Relaxed structures: Pm-3m ScAl3(110) on P-3m1 CaMg2N2(10-11)

5 cells of ScAl3(110) on 5 of CaMg2N2(10-11), with [1-1-1] along [2-1-1-3]; the film is strained by +2.5% and −1.1% in the plane and +0.0% along its normal. The learned potential PET-MAD placed the film on the substrate, for up to three pairs of terminations. DFT then relaxed up to 6 Å on each side of the interface, with the rest of the substrate held and the rest of the film rigid, and the same atoms of each slab alone.

The strained slab of Pm-3m ScAl3(110) alone (60 Al and 20 Sc atoms), relaxed in r2SCAN+rVV10:
80
Lattice="1.7616 6.768 0 -15.8542 6.768 0 0 0 24" pbc="T T F"
Al -3.576 2.7 6.959
Al 0.3 4.054 6.959
Al -8.53 4.159 6.96
Al -4.655 5.513 6.96
Al -9.565 6.761 6.959
Al -0.779 6.866 6.96
Al -5.69 8.114 6.959
Al -14.52 8.22 6.96
Al -10.644 9.574 6.96
Al -11.679 12.175 6.959
Al -1.121 2.076 8.157
Al -10.985 4.783 8.157
Al -7.11 6.136 8.157
Al -3.235 7.49 8.157
Al -13.099 10.197 8.157
Sc -6.053 3.429 8.373
Sc -2.178 4.783 8.373
Sc -12.043 7.49 8.373
Sc -8.167 8.844 8.373
Sc -14.157 12.905 8.373
Al -3.584 2.731 9.769
Al -8.523 4.128 9.769
Al 0.291 4.085 9.769
Al -4.647 5.481 9.769
Al -9.574 6.792 9.769
Al -0.772 6.835 9.769
Al -5.698 8.145 9.769
Al -14.512 8.188 9.769
Al -10.636 9.542 9.769
Al -11.687 12.206 9.769
Sc -1.121 2.075 11.222
Al -6.053 3.429 11.21
Sc -10.986 4.783 11.222
Al -2.178 4.783 11.21
Sc -7.11 6.136 11.222
Al -12.042 7.49 11.21
Sc -3.235 7.49 11.222
Al -8.167 8.844 11.21
Sc -13.1 10.197 11.222
Al -14.156 12.905 11.21
Al -3.585 2.746 12.688
Al -8.521 4.113 12.693
Al 0.29 4.099 12.688
Al -4.646 5.467 12.693
Al -9.575 6.807 12.688
Al -0.77 6.82 12.693
Al -14.51 8.174 12.693
Al -5.699 8.16 12.688
Al -10.635 9.527 12.693
Al -11.688 12.221 12.688
Al -1.123 2.075 14.137
Sc -6.054 3.43 14.068
Al -10.987 4.782 14.137
Sc -2.179 4.783 14.068
Al -7.112 6.136 14.137
Sc -12.044 7.491 14.068
Al -3.236 7.489 14.137
Sc -8.168 8.844 14.068
Al -13.101 10.197 14.137
Sc -14.158 12.905 14.068
Al -3.587 2.768 15.622
Al -8.52 4.093 15.623
Al 0.289 4.122 15.622
Al -4.645 5.446 15.623
Al -9.576 6.829 15.622
Al -0.77 6.8 15.623
Al -14.51 8.153 15.623
Al -5.7 8.183 15.622
Al -10.634 9.507 15.623
Al -11.69 12.243 15.622
Sc -1.125 2.08 17.022
Al -6.055 3.433 16.991
Sc -10.99 4.788 17.022
Al -2.18 4.787 16.991
Sc -7.115 6.141 17.022
Al -12.044 7.494 16.991
Sc -3.239 7.495 17.022
Al -8.169 8.847 16.991
Sc -13.104 10.202 17.022
Al -14.158 12.908 16.991

The interface (60 Al, 35 Ca, 70 Mg, 70 N and 20 Sc atoms), relaxed in r2SCAN+rVV10:
255
Lattice="1.7616 6.768 0 -15.8542 6.768 0 0 0 43.2" pbc="T T F"
Mg -3.527 2.345 6.637
Mg -0.004 2.345 6.637
Mg -12.335 9.113 6.637
Mg -8.811 9.113 6.637
Mg -5.288 9.113 6.637
N -5.287 3.3 7.173
N -1.764 3.3 7.173
N -14.095 10.068 7.173
N -10.572 10.068 7.173
N -7.049 10.068 7.173
Ca -10.565 5.347 7.276
Ca -7.042 5.347 7.276
Ca -3.519 5.347 7.276
Ca 0.004 5.347 7.276
Ca -12.327 12.115 7.276
N -0.003 0.382 7.608
N -12.334 7.15 7.608
N -8.811 7.15 7.608
N -5.288 7.15 7.608
N -1.764 7.15 7.608
Mg -1.765 1.321 8.267
Mg -14.096 8.089 8.267
Mg -10.573 8.089 8.267
Mg -7.05 8.089 8.267
Mg -3.527 8.089 8.267
Mg -8.808 3.795 9.222
Mg -5.285 3.795 9.222
Mg -1.762 3.795 9.222
Mg -14.093 10.563 9.222
Mg -10.57 10.563 9.222
N -10.569 4.746 9.888
N -7.046 4.746 9.888
N -3.523 4.746 9.888
N 0 4.746 9.888
N -12.331 11.514 9.888
Ca -12.332 6.635 10.09
Ca -8.809 6.635 10.09
Ca -5.285 6.635 10.09
Ca -1.762 6.635 10.09
Ca -14.093 13.403 10.09
N -1.762 1.786 10.302
N -14.093 8.554 10.302
N -10.57 8.554 10.302
N -7.046 8.554 10.302
N -3.523 8.554 10.302
Mg -3.524 2.745 10.921
Mg 0 2.745 10.921
Mg -12.331 9.514 10.921
Mg -8.808 9.514 10.921
Mg -5.285 9.514 10.921
Mg -10.569 5.176 11.968
Mg -7.046 5.176 11.968
Mg -3.523 5.176 11.968
Mg 0 5.176 11.968
Mg -12.331 11.944 11.968
N -12.331 6.133 12.624
N -8.808 6.133 12.624
N -5.285 6.132 12.624
N -1.762 6.132 12.624
N -14.093 12.9 12.624
Ca -1.762 1.266 12.803
Ca -14.093 8.034 12.803
Ca -10.569 8.034 12.803
Ca -7.046 8.034 12.803
Ca -3.523 8.034 12.803
N -7.046 3.167 12.982
N -3.523 3.167 12.982
N 0 3.167 12.982
N -12.331 9.935 12.982
N -8.808 9.935 12.982
Mg -8.808 4.124 13.638
Mg -5.285 4.124 13.638
Mg -1.762 4.124 13.638
Mg -14.093 10.892 13.638
Mg -10.569 10.892 13.638
Mg -12.331 6.551 14.691
Mg -8.808 6.551 14.691
Mg -5.285 6.551 14.691
Mg -1.762 6.551 14.691
Mg -14.093 13.319 14.691
N -14.093 7.508 15.348
N -10.569 7.508 15.348
N -7.046 7.508 15.348
N -3.523 7.508 15.348
N 0 7.508 15.348
Ca -3.523 2.642 15.527
Ca 0 2.641 15.527
Ca -12.331 9.409 15.527
Ca -8.808 9.409 15.527
Ca -5.285 9.409 15.527
N -8.808 4.543 15.706
N -5.285 4.543 15.706
N -1.762 4.543 15.706
N -14.093 11.311 15.706
N -10.569 11.311 15.706
Mg -10.569 5.5 16.362
Mg -7.046 5.5 16.362
Mg -3.523 5.5 16.362
Mg 0 5.5 16.362
Mg -12.331 12.268 16.362
Mg -1.762 1.159 17.415
Mg -14.093 7.927 17.415
Mg -10.569 7.927 17.415
Mg -7.046 7.927 17.415
Mg -3.523 7.927 17.415
N -3.523 2.115 18.071
N 0 2.115 18.071
N -12.331 8.883 18.071
N -8.808 8.883 18.071
N -5.285 8.883 18.071
Ca -8.808 4.017 18.25
Ca -5.285 4.017 18.25
Ca -1.762 4.017 18.25
Ca -14.093 10.785 18.25
Ca -10.569 10.785 18.25
N -10.569 5.918 18.429
N -7.046 5.918 18.429
N -3.523 5.918 18.429
N 0 5.918 18.429
N -12.331 12.686 18.429
Mg 0 0.107 19.085
Mg -12.331 6.875 19.085
Mg -8.808 6.875 19.085
Mg -5.285 6.875 19.085
Mg -1.762 6.875 19.085
Mg -0.001 2.579 20.115
Mg -12.307 9.329 20.105
Mg -3.551 2.524 20.16
Mg -8.795 9.271 20.172
Mg -5.303 9.26 20.196
N -14.031 10.313 20.688
N -5.313 3.439 20.797
N -1.757 3.474 20.802
N -10.564 10.31 20.799
Ca -10.591 5.38 20.883
N -7.112 10.211 20.895
Ca -12.306 12.183 20.851
Ca -7.069 5.336 21.016
Ca -3.532 5.371 20.993
Ca 0.01 5.46 20.984
N -0.004 0.55 21.141
N -12.348 7.223 21.123
N -8.817 7.228 21.165
N -5.283 7.276 21.203
N -1.732 7.33 21.212
Mg -10.595 8.193 21.746
Mg -14.098 8.26 21.694
Mg -1.747 1.544 21.802
Mg -7.029 8.155 21.929
Mg -3.514 8.167 21.912
Mg -13.994 10.739 22.727
Mg -5.338 3.846 22.835
Mg -1.695 3.995 22.872
Mg -10.521 10.643 22.941
Mg -8.954 3.892 22.957
N -3.555 4.933 23.297
N 0.12 5.002 23.31
N -7.141 4.737 23.399
N -14.091 8.737 23.62
Ca -8.876 6.663 23.668
N -10.529 8.634 23.663
Ca -0.013 0.089 23.787
Ca -12.523 6.72 23.752
N -10.657 4.892 23.92
Ca -5.21 6.498 23.872
Ca -1.648 6.713 23.886
N -12.34 11.516 23.916
N -7.084 8.329 24.166
N -3.467 8.691 24.167
N -1.64 2.329 24.286
Mg -12.307 9.369 24.306
Mg 0.34 3.184 24.489
Mg -3.533 3.48 24.733
Mg -9.004 9.387 24.733
Mg -5.412 9.711 24.683
Sc -10.814 5.452 26.089
Sc -12.749 11.37 26.081
Sc -7.039 7.43 26.282
Sc -3.304 8.383 26.282
Sc -1.427 2.613 26.394
Al -5.989 4.523 26.708
Al -2.205 5.562 26.7
Al -11.945 8.346 26.737
Al 0.019 0.203 26.788
Al -7.98 9.901 27.02
Al 0.28 4.88 27.824
Al -14.454 9.107 27.839
Al -9.515 7.738 27.901
Al -10.532 10.445 27.945
Al -3.66 3.6 27.962
Al -8.385 5.171 27.955
Al -13.328 6.381 27.967
Al -4.616 6.415 27.981
Al -0.832 7.541 28.026
Al -5.598 9.168 28.006
Al -13.058 11.095 29.34
Al -1.096 2.928 29.396
Al -10.906 5.71 29.385
Al -7.047 7.087 29.414
Al -3.213 8.373 29.427
Sc -0.034 0.246 29.525
Sc -2.182 5.611 29.53
Sc -11.98 8.415 29.526
Sc -6.004 4.362 29.55
Sc -8.094 9.771 29.624
Al 0.333 4.949 30.835
Al -13.397 6.342 30.848
Al -14.477 9.094 30.835
Al -3.549 3.601 30.882
Al -8.47 5.074 30.878
Al -4.614 6.396 30.882
Al -9.529 7.694 30.869
Al -0.75 7.699 30.866
Al -5.632 9.06 30.892
Al -10.606 10.47 30.857
Al -0.024 0.27 32.344
Al -6.013 4.331 32.344
Al -2.138 5.685 32.344
Al -12.002 8.392 32.344
Al -8.127 9.745 32.344
Sc -1.08 2.979 32.358
Sc -10.945 5.686 32.358
Sc -7.07 7.04 32.358
Sc -3.194 8.393 32.358
Sc -13.059 11.101 32.358
Al -3.546 3.642 33.804
Al -8.478 5.023 33.806
Al 0.33 4.996 33.804
Al -13.411 6.349 33.804
Al -4.603 6.377 33.806
Al -9.535 7.703 33.804
Al -0.727 7.731 33.806
Al -14.468 9.084 33.806
Al -5.66 9.057 33.804
Al -10.592 10.438 33.806
Sc -0.023 0.272 35.196
Sc -6.012 4.333 35.196
Sc -2.137 5.687 35.196
Sc -12.001 8.394 35.196
Sc -8.126 9.748 35.196
Al -1.083 2.978 35.422
Al -10.947 5.685 35.422
Al -7.072 7.039 35.422
Al -3.196 8.393 35.422
Al -13.061 11.1 35.422
Al -3.516 3.592 36.604
Al 0.36 4.946 36.604
Al -8.499 5.073 36.602
Al -13.38 6.299 36.604
Al -4.624 6.427 36.602
Al -9.505 7.653 36.604
Al -0.748 7.78 36.602
Al -5.63 9.007 36.604
Al -14.488 9.134 36.602
Al -10.613 10.487 36.602

The strained slab of Pm-3m ScAl3(110) alone (60 Al and 20 Sc atoms), relaxed in r2SCAN+rVV10:
80
Lattice="1.7616 6.768 0 -15.8542 6.768 0 0 0 23.04" pbc="T T F"
Al -0.038 0.252 6.522
Sc -1.095 2.959 6.508
Al -6.027 4.313 6.522
Sc -10.96 5.666 6.508
Al -2.152 5.666 6.522
Sc -7.084 7.02 6.508
Al -12.017 8.374 6.522
Sc -3.209 8.373 6.508
Al -8.141 9.727 6.522
Sc -13.073 11.081 6.508
Al -3.569 3.638 7.896
Al -8.485 4.987 7.896
Al 0.306 4.992 7.896
Al -13.434 6.346 7.896
Al -4.609 6.34 7.896
Al -9.559 7.699 7.896
Al -0.734 7.694 7.896
Al -14.474 9.047 7.896
Al -5.683 9.053 7.896
Al -10.599 10.401 7.896
Sc -0.037 0.25 9.434
Al -1.094 2.958 9.386
Sc -6.026 4.311 9.434
Al -10.959 5.665 9.386
Sc -2.151 5.665 9.434
Al -7.084 7.018 9.386
Sc -12.016 8.372 9.434
Al -3.208 8.372 9.386
Sc -8.14 9.726 9.434
Al -13.073 11.079 9.386
Al -3.55 3.61 10.803
Al -8.501 5.011 10.804
Al 0.325 4.964 10.803
Al -13.415 6.317 10.803
Al -4.626 6.364 10.804
Al -9.54 7.671 10.803
Al -0.75 7.718 10.804
Al -5.664 9.024 10.803
Al -14.491 9.072 10.804
Al -10.615 10.425 10.804
Al -0.036 0.248 12.279
Sc -1.093 2.957 12.293
Al -6.026 4.309 12.279
Sc -10.958 5.664 12.293
Al -2.15 5.662 12.279
Sc -7.082 7.018 12.293
Al -12.015 8.37 12.279
Sc -3.207 8.371 12.293
Al -8.14 9.723 12.279
Sc -13.072 11.079 12.293
Al -3.558 3.62 13.74
Al -8.491 5.001 13.742
Al 0.317 4.974 13.74
Al -13.423 6.327 13.74
Al -4.615 6.355 13.742
Al -9.548 7.681 13.74
Al -0.74 7.708 13.742
Al -5.672 9.034 13.74
Al -14.48 9.062 13.742
Al -10.605 10.416 13.742
Sc -0.035 0.25 15.131
Sc -6.025 4.311 15.131
Sc -2.149 5.665 15.131
Sc -12.014 8.372 15.131
Sc -8.139 9.726 15.131
Al -1.095 2.956 15.358
Al -10.96 5.663 15.358
Al -7.085 7.017 15.358
Al -3.209 8.37 15.358
Al -13.074 11.078 15.358
Al -3.528 3.57 16.54
Al 0.347 4.923 16.54
Al -8.512 5.051 16.538
Al -13.393 6.277 16.54
Al -4.636 6.404 16.538
Al -9.518 7.631 16.54
Al -0.761 7.758 16.538
Al -5.642 8.984 16.54
Al -14.501 9.112 16.538
Al -10.626 10.465 16.538
